Relaxed point defects in BaNi2As2O8 (R-3)

Each is one defect in a periodic cell, named by the atoms that it adds and removes. Nearby atoms may have rearranged, and its site needn't be the most stable one. Unless it was free, the lattice is the bulk crystal's, which may come from another functional.

One O vacancy (As16Ba8Ni16O63), relaxed in r2SCAN:
103
Lattice="2.4733 -7.1399 7.9103 -7.42 1.428 7.9103 4.9467 -11.4239 -15.8205" pbc="T T T"
O 3.317 -11.449 -13.12
Ni 2.472 -9.983 -11.954
O 4.122 -12.872 -10.721
O 1.697 -11.409 -10.686
O 4.102 -9.968 -10.735
As 2.512 -12.817 -10.149
O 2.59 -12.77 -8.483
O -0.005 -8.559 -8.522
Ba 4.959 -14.428 -7.923
Ba 2.348 -9.905 -7.909
O 0.008 -11.425 -7.388
O 2.465 -7.094 -7.382
As 0.002 -11.424 -5.722
As 2.476 -7.11 -5.715
O 5.798 -15.667 -5.207
O 3.32 -14.318 -5.207
O 0.783 -12.847 -5.188
O -1.63 -11.389 -5.211
O 3.33 -11.378 -5.183
O 0.846 -10.025 -5.208
O -1.676 -8.561 -5.212
O 3.246 -8.556 -5.223
O 0.848 -7.086 -5.186
Ni 2.491 -12.824 -4.054
Ni 4.955 -14.258 -3.957
Ni -2.47 -9.989 -3.976
Ni 2.487 -10.008 -3.964
Ni 0.009 -8.557 -4.042
Ni 0.003 -14.27 -3.946
Ni 0 -5.706 -3.931
O 4.101 -15.735 -2.792
O 1.692 -14.266 -2.802
O -0.847 -12.81 -2.776
O 4.091 -12.819 -2.78
O -0.791 -9.979 -2.829
O 1.637 -8.529 -2.798
O -0.838 -7.177 -2.771
O 1.701 -5.702 -2.777
O -0.849 -4.239 -2.791
O 1.611 -11.45 -2.745
O -3.247 -5.727 -2.738
As 2.468 -15.696 -2.28
As -0.029 -11.397 -2.251
As 2.488 -7.139 -2.275
As -0.006 -2.844 -2.267
As -2.47 -7.172 -2.247
O -0.109 -11.344 -0.585
O -2.475 -7.27 -0.58
O 2.485 -7.144 -0.608
O -0.009 -2.836 -0.603
Ba 2.488 -12.821 -0.079
Ba -2.488 -4.264 -0.08
Ba 0.126 -8.486 0.002
O 0.01 -14.258 0.522
O 2.503 -10.004 0.53
O 0.007 -5.689 0.517
As -2.475 -10.004 1.995
As 0.013 -14.267 2.189
As 2.491 -10.003 2.197
As -0.003 -5.695 2.183
As -2.473 -1.428 2.198
O 0.854 -12.882 2.732
O -1.699 -11.416 2.739
O 3.275 -11.425 2.735
O 0.856 -9.963 2.692
O -1.628 -8.617 2.708
O 0.785 -7.131 2.691
O -1.629 -5.657 2.712
O -4.092 -4.299 2.734
O 0.848 -4.31 2.72
O -1.688 -2.85 2.737
O -4.097 -1.389 2.737
Ni -2.469 -7.163 3.828
Ni -0.023 -11.417 3.861
Ni -0.019 -8.581 3.926
Ni 2.469 -7.138 3.861
Ni 0.006 -2.85 3.877
Ni -4.931 -2.844 3.901
Ni -2.467 -4.274 3.981
O -0.834 -10.033 5.125
O -3.257 -8.553 5.114
O 1.684 -8.563 5.101
O -0.846 -7.108 5.102
O -3.308 -5.751 5.105
O 1.633 -5.748 5.111
O -0.775 -4.282 5.133
O -5.788 -1.455 5.135
O -3.299 -2.795 5.184
As -2.473 -9.989 5.615
As 0.003 -5.726 5.631
O -2.472 -9.984 7.284
O 0.012 -5.73 7.299
Ba -2.466 -7.17 7.852
Ba 2.47 -7.148 7.877
Ba -4.94 -2.84 7.855
O -0.008 -8.583 8.445
O -2.474 -4.29 8.43
As -2.479 -4.283 10.096
O -4.091 -7.174 10.627
O -1.693 -5.71 10.627
O -4.109 -4.243 10.618
Ni -2.468 -7.135 11.882
O -3.324 -5.669 13.025
